Relaxed structures: P6/mmm YCu5(10-10) on P63/mmc Mo2GaC(0001)

4 cells of YCu5(10-10) on 10 of Mo2GaC(0001), with [0001] along [5-4-10]; the film is strained by +3.1% and −2.7% in the plane and +0.0% along its normal. The learned potential PET-MAD placed the film on the substrate, for up to three pairs of terminations. DFT then relaxed up to 6 Å on each side of the interface, with the rest of the substrate held and the rest of the film rigid, and the same atoms of each slab alone.

The interface (20 C, 60 Cu, 20 Ga, 40 Mo and 12 Y atoms), relaxed in r2SCAN+rVV10:
152
Lattice="-1.5231 7.9141 0 -9.1384 -5.276 0 0 0 38.4" pbc="T T F"
Ga -9.136 -3.514 7.214
Ga -6.09 -3.514 7.214
Ga -7.613 -0.876 7.214
Ga -4.566 -0.876 7.214
Ga -1.52 -0.876 7.214
Ga -9.136 1.762 7.214
Ga -6.09 1.762 7.214
Ga -3.044 1.762 7.214
Ga -4.566 4.4 7.214
Ga -1.52 4.4 7.214
Mo -7.613 -4.39 9.301
Mo -9.136 -1.752 9.301
Mo -6.09 -1.753 9.301
Mo -3.044 -1.752 9.301
Mo -7.613 0.886 9.301
Mo -4.567 0.886 9.301
Mo -1.521 0.886 9.301
Mo -6.09 3.524 9.301
Mo -3.044 3.524 9.301
Mo -1.521 6.162 9.301
C -7.615 -2.633 10.463
C -4.569 -2.633 10.463
C -9.139 0.005 10.463
C -6.093 0.005 10.463
C -3.046 0.005 10.463
C 0 0.005 10.463
C -7.615 2.643 10.463
C -4.569 2.643 10.463
C -1.523 2.643 10.463
C -3.046 5.281 10.463
Mo -9.137 -3.513 11.646
Mo -6.09 -3.513 11.646
Mo -7.614 -0.875 11.646
Mo -4.567 -0.875 11.646
Mo -1.521 -0.875 11.646
Mo -9.137 1.763 11.646
Mo -6.09 1.763 11.646
Mo -3.044 1.763 11.646
Mo -4.567 4.401 11.646
Mo -1.521 4.402 11.646
Ga -7.615 -4.397 13.742
Ga -9.138 -1.759 13.742
Ga -6.092 -1.759 13.742
Ga -3.046 -1.759 13.742
Ga -7.615 0.879 13.742
Ga -4.569 0.879 13.742
Ga -1.523 0.879 13.742
Ga -6.092 3.517 13.742
Ga -3.046 3.517 13.742
Ga -1.523 6.155 13.742
Mo -9.155 -3.534 15.786
Mo -7.59 -0.867 15.787
Mo -1.54 -0.872 15.846
Mo -9.127 1.758 15.789
Mo -7.605 4.4 15.794
Mo -4.571 4.421 15.83
Mo -1.538 4.373 15.806
Mo -4.544 -0.846 15.887
Mo -3.062 1.738 15.872
Mo -6.063 1.761 15.855
C -7.655 -2.686 16.938
C -9.114 -0.036 16.935
C -4.555 -2.562 17.026
C -10.649 2.616 16.983
C -7.616 2.651 16.98
C -1.523 2.661 17.015
C -3.046 5.265 17.031
C -6.078 0.023 17.076
C -3.04 -0.001 17.125
C -4.58 2.634 17.06
Mo -9.088 -1.755 18.137
Mo -6.204 -1.787 18.095
Mo -7.671 0.905 18.125
Mo -9.145 3.491 18.13
Mo -6.12 3.602 18.098
Mo -1.465 6.097 18.093
Mo -1.462 0.922 18.151
Mo -3.074 3.513 18.181
Mo -4.58 0.893 18.274
Mo -4.503 6.148 18.267
Cu -4.923 -1.565 20.067
Cu -6.246 2.167 20.067
Cu -1.405 2.901 20.063
Cu -2.3 7.09 20.094
Cu -7.744 4.242 20.35
Cu -8.874 -4.092 20.435
Cu -9.492 -0.188 20.354
Cu -6.971 -0.088 20.388
Cu -2.416 0.793 20.493
Cu -5.241 4.394 20.456
Cu -2.82 4.854 20.457
Cu -8.685 2.016 20.595
Cu -7.976 -2.057 21.017
Cu -4.742 0.522 20.965
Cu -3.755 2.668 20.978
Cu -2.889 -1.359 21.353
Cu -7.484 -4.027 22.573
Cu -8.261 0.002 22.576
Y -5.437 -1.761 22.743
Y -6.236 2.315 22.729
Y -1.264 2.965 22.717
Cu -4.025 4.532 22.674
Y -1.845 6.905 22.727
Cu -3.277 0.669 22.779
Cu -7.904 -2.015 24.07
Cu -2.877 -1.369 24.08
Cu -8.611 1.937 24.151
Cu -3.718 2.611 24.157
Cu -8.718 -4.161 24.839
Cu -9.479 -0.204 24.839
Cu -7.005 0.127 24.841
Cu -4.529 0.456 24.839
Cu -2.055 0.786 24.841
Cu -7.767 4.084 24.841
Cu -5.291 4.413 24.839
Cu -2.817 4.743 24.841
Cu -5.386 -1.688 25.567
Cu -6.148 2.269 25.567
Cu -1.198 2.928 25.567
Cu -1.959 6.885 25.567
Y -7.862 -2.016 26.972
Y -2.912 -1.356 26.972
Cu -5.767 0.291 26.973
Cu -0.817 0.95 26.973
Y -8.623 1.941 26.972
Y -3.673 2.601 26.972
Cu -6.529 4.248 26.973
Cu -1.579 4.908 26.973
Cu -5.388 -1.689 28.39
Cu -6.149 2.268 28.39
Cu -1.199 2.928 28.39
Cu -1.961 6.885 28.39
Cu -8.73 -4.161 29.13
Cu -9.491 -0.204 29.13
Cu -6.996 0.125 29.128
Cu -4.542 0.455 29.13
Cu -2.046 0.784 29.128
Cu -7.758 4.082 29.128
Cu -5.303 4.412 29.13
Cu -2.808 4.741 29.128
Cu -7.86 -2.019 29.834
Cu -2.91 -1.36 29.834
Cu -8.622 1.938 29.834
Cu -3.672 2.597 29.834
Cu -7.485 -3.999 31.216
Y -5.385 -1.694 31.195
Cu -8.247 -0.042 31.216
Cu -3.297 0.617 31.216
Y -6.147 2.263 31.195
Y -1.197 2.922 31.195
Cu -4.058 4.574 31.216
Y -1.959 6.879 31.195

The strained slab of P6/mmm YCu5(10-10) alone (60 Cu and 12 Y atoms), relaxed in r2SCAN+rVV10:
72
Lattice="-1.5231 7.9141 0 -9.1384 -5.276 0 0 0 25.6" pbc="T T F"
Cu -5.386 -1.679 7.191
Cu -6.145 2.279 7.19
Cu -1.197 2.938 7.19
Cu -1.957 6.896 7.191
Cu -8.759 -4.153 7.857
Cu -9.521 -0.198 7.857
Cu -6.96 0.139 7.856
Cu -4.571 0.462 7.857
Cu -2.01 0.797 7.857
Cu -7.721 4.094 7.856
Cu -5.333 4.42 7.858
Cu -2.771 4.755 7.856
Cu -7.859 -2.008 8.323
Cu -2.909 -1.349 8.326
Cu -8.621 1.949 8.322
Cu -3.671 2.608 8.321
Cu -7.477 -3.987 9.92
Y -5.385 -1.677 9.891
Cu -8.239 -0.029 9.92
Cu -3.29 0.631 9.92
Y -6.145 2.279 9.89
Y -1.196 2.939 9.89
Cu -4.05 4.586 9.92
Y -1.956 6.895 9.891
Cu -7.859 -2.008 11.345
Cu -2.908 -1.349 11.344
Cu -8.619 1.949 11.346
Cu -3.67 2.609 11.346
Cu -8.714 -4.152 12.052
Cu -9.476 -0.195 12.052
Cu -7.002 0.136 12.054
Cu -4.526 0.465 12.052
Cu -2.052 0.795 12.054
Cu -7.763 4.093 12.054
Cu -5.288 4.422 12.052
Cu -2.813 4.752 12.054
Cu -5.383 -1.679 12.78
Cu -6.144 2.278 12.78
Cu -1.194 2.937 12.78
Cu -1.956 6.894 12.78
Y -7.859 -2.007 14.185
Y -2.909 -1.347 14.185
Cu -5.764 0.3 14.186
Cu -0.814 0.959 14.186
Y -8.62 1.95 14.185
Y -3.67 2.61 14.185
Cu -6.525 4.257 14.186
Cu -1.576 4.917 14.186
Cu -5.385 -1.68 15.603
Cu -6.146 2.277 15.603
Cu -1.196 2.937 15.603
Cu -1.958 6.894 15.603
Cu -8.727 -4.152 16.343
Cu -9.488 -0.195 16.343
Cu -6.993 0.134 16.341
Cu -4.538 0.465 16.343
Cu -2.043 0.793 16.341
Cu -7.755 4.091 16.341
Cu -5.3 4.421 16.343
Cu -2.805 4.75 16.341
Cu -7.857 -2.01 17.047
Cu -2.907 -1.351 17.047
Cu -8.618 1.947 17.047
Cu -3.668 2.606 17.047
Cu -7.482 -3.99 18.429
Y -5.382 -1.685 18.408
Cu -8.244 -0.033 18.429
Cu -3.294 0.626 18.429
Y -6.144 2.272 18.408
Y -1.194 2.931 18.408
Cu -4.055 4.583 18.429
Y -1.955 6.888 18.408

The interface (20 C, 60 Cu, 20 Ga, 40 Mo and 12 Y atoms), relaxed in r2SCAN+rVV10:
152
Lattice="-1.5231 7.9141 0 -9.1384 -5.276 0 0 0 38.4" pbc="T T F"
Ga -9.136 -3.514 6.901
Ga -6.09 -3.514 6.901
Ga -7.613 -0.876 6.901
Ga -4.566 -0.876 6.901
Ga -1.52 -0.876 6.901
Ga -9.136 1.762 6.901
Ga -6.09 1.762 6.901
Ga -3.044 1.762 6.901
Ga -4.566 4.4 6.901
Ga -1.52 4.4 6.901
Mo -7.613 -4.39 8.989
Mo -9.136 -1.752 8.989
Mo -6.09 -1.753 8.989
Mo -3.044 -1.752 8.989
Mo -7.613 0.886 8.989
Mo -4.567 0.886 8.989
Mo -1.521 0.886 8.989
Mo -6.09 3.524 8.989
Mo -3.044 3.524 8.989
Mo -1.521 6.162 8.989
C -7.615 -2.633 10.151
C -4.569 -2.633 10.151
C -9.139 0.005 10.151
C -6.093 0.005 10.151
C -3.046 0.005 10.151
C 0 0.005 10.151
C -7.615 2.643 10.151
C -4.569 2.643 10.151
C -1.523 2.643 10.151
C -3.046 5.281 10.151
Mo -9.137 -3.513 11.334
Mo -6.09 -3.513 11.334
Mo -7.614 -0.875 11.334
Mo -4.567 -0.875 11.334
Mo -1.521 -0.875 11.334
Mo -9.137 1.763 11.334
Mo -6.09 1.763 11.334
Mo -3.044 1.763 11.334
Mo -4.567 4.401 11.334
Mo -1.521 4.402 11.334
Ga -7.615 -4.397 13.43
Ga -9.138 -1.759 13.43
Ga -6.092 -1.759 13.43
Ga -3.046 -1.759 13.43
Ga -7.615 0.879 13.43
Ga -4.569 0.879 13.43
Ga -1.523 0.879 13.43
Ga -6.092 3.517 13.43
Ga -3.046 3.517 13.43
Ga -1.523 6.155 13.43
Mo -7.628 -0.894 15.508
Mo -4.564 -0.894 15.473
Mo -9.169 1.729 15.526
Mo -6.107 1.741 15.47
Mo -3.014 1.8 15.508
Mo -7.63 4.387 15.486
Mo -4.528 4.435 15.503
Mo -3.029 7.043 15.52
Mo -9.162 -3.506 15.557
Mo -1.511 4.405 15.585
C -4.531 2.712 16.641
C -7.593 -2.635 16.689
C -6.102 -0.02 16.676
C -3.061 -0.015 16.656
C -7.656 2.541 16.657
C -6.081 5.27 16.663
C -9.135 -5.221 16.751
C -9.145 0.001 16.782
C -1.532 2.647 16.81
C -3.036 5.298 16.772
Mo -4.57 0.951 17.712
Mo -6.144 3.461 17.708
Mo -6.046 -1.757 17.829
Mo -3.093 -1.738 17.846
Mo -9.081 -1.793 17.876
Mo -7.591 0.827 17.896
Mo -1.627 0.847 17.893
Mo -9.06 3.534 17.855
Mo -3.071 3.546 17.916
Mo -1.54 6.242 17.889
Cu -7.255 -2.076 20.089
Cu -7.9 2.099 20.089
Cu -2.784 2.305 20.129
Cu -3.409 6.478 20.106
Y -4.886 0.025 20.336
Y -5.669 4.258 20.336
Y -9.131 -4.358 20.413
Y -9.941 -0.465 20.402
Cu -7.431 -0.057 21.604
Cu -2.43 0.474 21.748
Cu -8.189 3.915 21.732
Cu -3.23 4.45 21.681
Cu -6.563 2.044 22.323
Cu -4.086 2.321 22.339
Cu -8.304 -2.214 22.401
Cu -5.835 -1.883 22.369
Cu -3.295 -1.648 22.378
Cu -9.015 1.721 22.385
Cu -1.639 2.667 22.415
Cu -2.342 6.611 22.406
Cu -4.928 0.217 23.149
Cu -5.726 4.162 23.145
Cu -9.131 -4.401 23.198
Cu -9.898 -0.444 23.191
Cu -4.567 -1.767 24.532
Y -7.409 -0.118 24.534
Cu -5.334 2.191 24.526
Cu -9.518 -2.423 24.562
Y -2.475 0.527 24.57
Cu -10.264 1.534 24.556
Y -8.175 3.847 24.563
Y -3.245 4.498 24.554
Cu -9.136 -4.403 25.969
Cu -9.897 -0.446 25.969
Cu -4.947 0.214 25.969
Cu -5.709 4.171 25.969
Cu -8.279 -2.258 26.698
Cu -5.804 -1.929 26.696
Cu -3.329 -1.598 26.698
Cu -9.041 1.699 26.698
Cu -6.565 2.028 26.696
Cu -4.091 2.359 26.698
Cu -1.615 2.688 26.696
Cu -2.377 6.645 26.696
Cu -7.424 -0.115 27.396
Cu -2.474 0.544 27.396
Cu -8.185 3.842 27.396
Cu -3.235 4.501 27.396
Cu -7.042 -2.094 28.826
Cu -7.804 1.863 28.826
Cu -2.854 2.523 28.826
Cu -3.615 6.48 28.826
Y -9.137 -4.401 28.855
Y -9.898 -0.444 28.855
Y -4.948 0.216 28.855
Y -5.71 4.173 28.855
Cu -7.424 -0.117 30.388
Cu -2.474 0.543 30.388
Cu -8.186 3.84 30.388
Cu -3.236 4.5 30.388
Cu -8.327 -2.263 30.885
Cu -5.758 -1.927 30.886
Cu -3.377 -1.603 30.885
Cu -9.089 1.694 30.885
Cu -6.519 2.03 30.886
Cu -4.139 2.354 30.885
Cu -1.569 2.689 30.886
Cu -2.331 6.646 30.886
Cu -9.138 -4.404 31.576
Cu -9.899 -0.446 31.576
Cu -4.949 0.213 31.576
Cu -5.711 4.17 31.576

The strained slab of P6/mmm YCu5(10-10) alone (60 Cu and 12 Y atoms), relaxed in r2SCAN+rVV10:
72
Lattice="-1.5231 7.9141 0 -9.1384 -5.276 0 0 0 25.6" pbc="T T F"
Y -9.162 -4.4 7.195
Cu -7.067 -2.091 7.172
Y -9.923 -0.444 7.196
Y -4.973 0.215 7.196
Cu -7.828 1.865 7.172
Cu -2.879 2.525 7.173
Y -5.733 4.17 7.196
Cu -3.641 6.482 7.172
Cu -7.447 -0.113 8.556
Cu -2.498 0.546 8.556
Cu -8.21 3.844 8.554
Cu -3.259 4.504 8.556
Cu -8.328 -2.263 9.242
Cu -5.805 -1.921 9.241
Cu -3.378 -1.604 9.241
Cu -9.09 1.694 9.241
Cu -6.567 2.037 9.242
Cu -4.14 2.354 9.242
Cu -1.617 2.696 9.242
Cu -2.378 6.653 9.241
Cu -9.161 -4.4 9.994
Cu -9.922 -0.443 9.995
Cu -4.972 0.216 9.995
Cu -5.733 4.174 9.995
Cu -9.541 -2.422 11.412
Cu -4.591 -1.763 11.412
Y -7.447 -0.115 11.411
Y -2.496 0.543 11.411
Cu -10.302 1.535 11.412
Cu -5.352 2.194 11.412
Y -8.208 3.842 11.411
Y -3.257 4.5 11.411
Cu -9.159 -4.401 12.822
Cu -9.921 -0.444 12.822
Cu -4.971 0.215 12.822
Cu -5.732 4.172 12.822
Cu -5.827 -1.927 13.55
Cu -6.589 2.03 13.55
Cu -1.639 2.689 13.55
Cu -2.4 6.646 13.55
Cu -8.303 -2.256 13.552
Cu -3.353 -1.597 13.552
Cu -9.065 1.701 13.552
Cu -4.115 2.36 13.552
Cu -7.447 -0.114 14.25
Cu -2.497 0.546 14.25
Cu -8.209 3.843 14.25
Cu -3.259 4.503 14.25
Y -9.16 -4.399 15.708
Cu -7.066 -2.092 15.679
Y -9.922 -0.442 15.708
Y -4.972 0.217 15.708
Cu -7.827 1.865 15.679
Cu -2.877 2.525 15.679
Y -5.733 4.174 15.708
Cu -3.639 6.482 15.679
Cu -7.448 -0.115 17.242
Cu -2.498 0.544 17.242
Cu -8.209 3.842 17.242
Cu -3.259 4.501 17.242
Cu -8.351 -2.261 17.738
Cu -5.781 -1.925 17.739
Cu -3.401 -1.602 17.738
Cu -9.113 1.696 17.738
Cu -6.543 2.031 17.739
Cu -4.163 2.355 17.738
Cu -1.593 2.691 17.739
Cu -2.354 6.648 17.739
Cu -9.162 -4.402 18.429
Cu -9.923 -0.445 18.429
Cu -4.973 0.215 18.429
Cu -5.735 4.172 18.429

The interface (20 C, 60 Cu, 20 Ga, 40 Mo and 12 Y atoms), relaxed in r2SCAN+rVV10:
152
Lattice="-1.5231 7.9141 0 -9.1384 -5.276 0 0 0 38.4" pbc="T T F"
Mo -9.136 -3.514 7.084
Mo -6.089 -3.514 7.084
Mo -7.612 -0.876 7.084
Mo -4.566 -0.876 7.084
Mo -1.52 -0.876 7.084
Mo -9.136 1.762 7.084
Mo -6.089 1.762 7.084
Mo -3.043 1.762 7.084
Mo -4.566 4.4 7.084
Mo -1.52 4.4 7.084
C -9.138 -5.272 8.177
C -7.615 -2.634 8.177
C -4.569 -2.634 8.177
C -9.138 0.004 8.177
C -6.091 0.004 8.177
C -3.045 0.004 8.177
C -7.615 2.642 8.177
C -4.569 2.642 8.177
C -1.522 2.642 8.177
C -3.045 5.28 8.177
Mo -7.613 -4.395 9.414
Mo -9.136 -1.757 9.414
Mo -6.09 -1.757 9.414
Mo -3.044 -1.757 9.414
Mo -7.613 0.881 9.414
Mo -4.567 0.881 9.414
Mo -1.521 0.881 9.414
Mo -6.09 3.519 9.414
Mo -3.044 3.519 9.414
Mo -1.521 6.157 9.414
Ga -9.138 -3.517 11.496
Ga -6.092 -3.517 11.496
Ga -7.615 -0.879 11.496
Ga -4.569 -0.879 11.496
Ga -1.523 -0.879 11.496
Ga -9.138 1.759 11.496
Ga -6.092 1.759 11.496
Ga -3.046 1.759 11.496
Ga -4.569 4.397 11.496
Ga -1.523 4.397 11.496
Mo -9.115 -1.767 13.521
Mo -1.513 6.189 13.536
Mo -6.069 -1.756 13.608
Mo -3.066 -1.756 13.576
Mo -7.558 0.924 13.605
Mo -1.536 0.877 13.57
Mo -9.11 3.508 13.619
Mo -6.113 3.496 13.633
Mo -3.108 3.486 13.553
Mo -4.587 0.893 13.652
C -9.09 0.015 14.659
C -1.53 2.626 14.69
C -3.057 5.286 14.677
C -9.14 -5.25 14.764
C -7.616 -2.641 14.751
C -4.592 -2.635 14.811
C -6.082 0.012 14.818
C -3.055 0.002 14.802
C -4.611 2.625 14.85
C -7.604 2.642 14.884
Mo -1.511 4.399 15.72
Mo -9.136 -3.493 15.902
Mo -7.636 -0.887 15.891
Mo -9.16 1.705 15.928
Mo -3.007 1.79 15.938
Mo -4.548 4.428 15.909
Mo -3.045 7.02 15.89
Mo -6.108 -3.495 15.974
Mo -4.561 -0.878 15.969
Mo -6.094 1.745 16.136
Ga -9.38 -0.589 17.944
Ga -2.786 4.077 17.929
Ga -8.579 -4.79 18.044
Ga -1.948 0.459 18.028
Ga -6.026 -0.176 18.131
Ga -6.096 3.697 18.111
Ga -4.564 6.041 18.142
Ga -7.532 -2.458 18.174
Ga -8.05 1.633 18.345
Ga -4.095 1.841 18.359
Cu -8.015 -0.526 19.955
Y -1.063 2.461 19.984
Cu -4.101 4.042 19.958
Y -1.908 6.356 19.956
Cu -3.253 0.083 20.056
Cu -8.825 3.433 20.059
Y -5.285 -2.184 20.184
Y -6.068 1.764 20.427
Cu -7.767 -2.512 21.51
Cu -8.614 1.432 21.535
Cu -3.509 2.086 21.53
Cu -4.323 6.032 21.519
Cu -9.389 -0.728 22.141
Cu -2.711 4.244 22.137
Cu -8.64 -4.651 22.185
Cu -1.946 0.267 22.186
Cu -6.931 -0.378 22.266
Cu -4.428 -0.056 22.256
Cu -7.679 3.575 22.261
Cu -5.176 3.901 22.263
Cu -1.115 2.422 22.892
Cu -1.855 6.378 22.877
Cu -5.287 -2.198 23.005
Cu -6.05 1.761 23.127
Cu -1.484 4.402 24.34
Y -7.793 -2.515 24.362
Cu -5.666 -0.233 24.401
Cu -0.72 0.441 24.356
Y -8.558 1.429 24.374
Y -3.548 2.098 24.372
Cu -6.436 3.756 24.404
Y -4.311 6.043 24.367
Cu -5.291 -2.196 25.8
Cu -6.052 1.761 25.8
Cu -1.102 2.42 25.8
Cu -1.864 6.377 25.8
Cu -8.623 -4.668 26.529
Cu -9.384 -0.711 26.529
Cu -6.909 -0.382 26.528
Cu -4.434 -0.051 26.529
Cu -1.959 0.278 26.528
Cu -7.67 3.575 26.528
Cu -5.196 3.905 26.529
Cu -2.72 4.235 26.528
Cu -7.767 -2.526 27.228
Cu -8.528 1.431 27.228
Cu -3.579 2.091 27.228
Cu -4.34 6.048 27.228
Y -5.292 -2.194 28.686
Cu -8.147 -0.547 28.657
Cu -3.197 0.113 28.657
Y -6.053 1.762 28.686
Y -1.103 2.422 28.686
Cu -8.909 3.41 28.657
Cu -3.959 4.07 28.657
Y -1.865 6.379 28.686
Cu -7.767 -2.527 30.22
Cu -8.529 1.43 30.22
Cu -3.579 2.09 30.22
Cu -4.34 6.047 30.22
Cu -8.671 -4.673 30.716
Cu -9.432 -0.716 30.716
Cu -6.863 -0.38 30.717
Cu -4.482 -0.057 30.716
Cu -1.913 0.279 30.717
Cu -7.624 3.577 30.717
Cu -5.244 3.9 30.716
Cu -2.674 4.236 30.717
Cu -5.293 -2.197 31.407
Cu -6.054 1.76 31.407
Cu -1.105 2.419 31.407
Cu -1.866 6.376 31.407
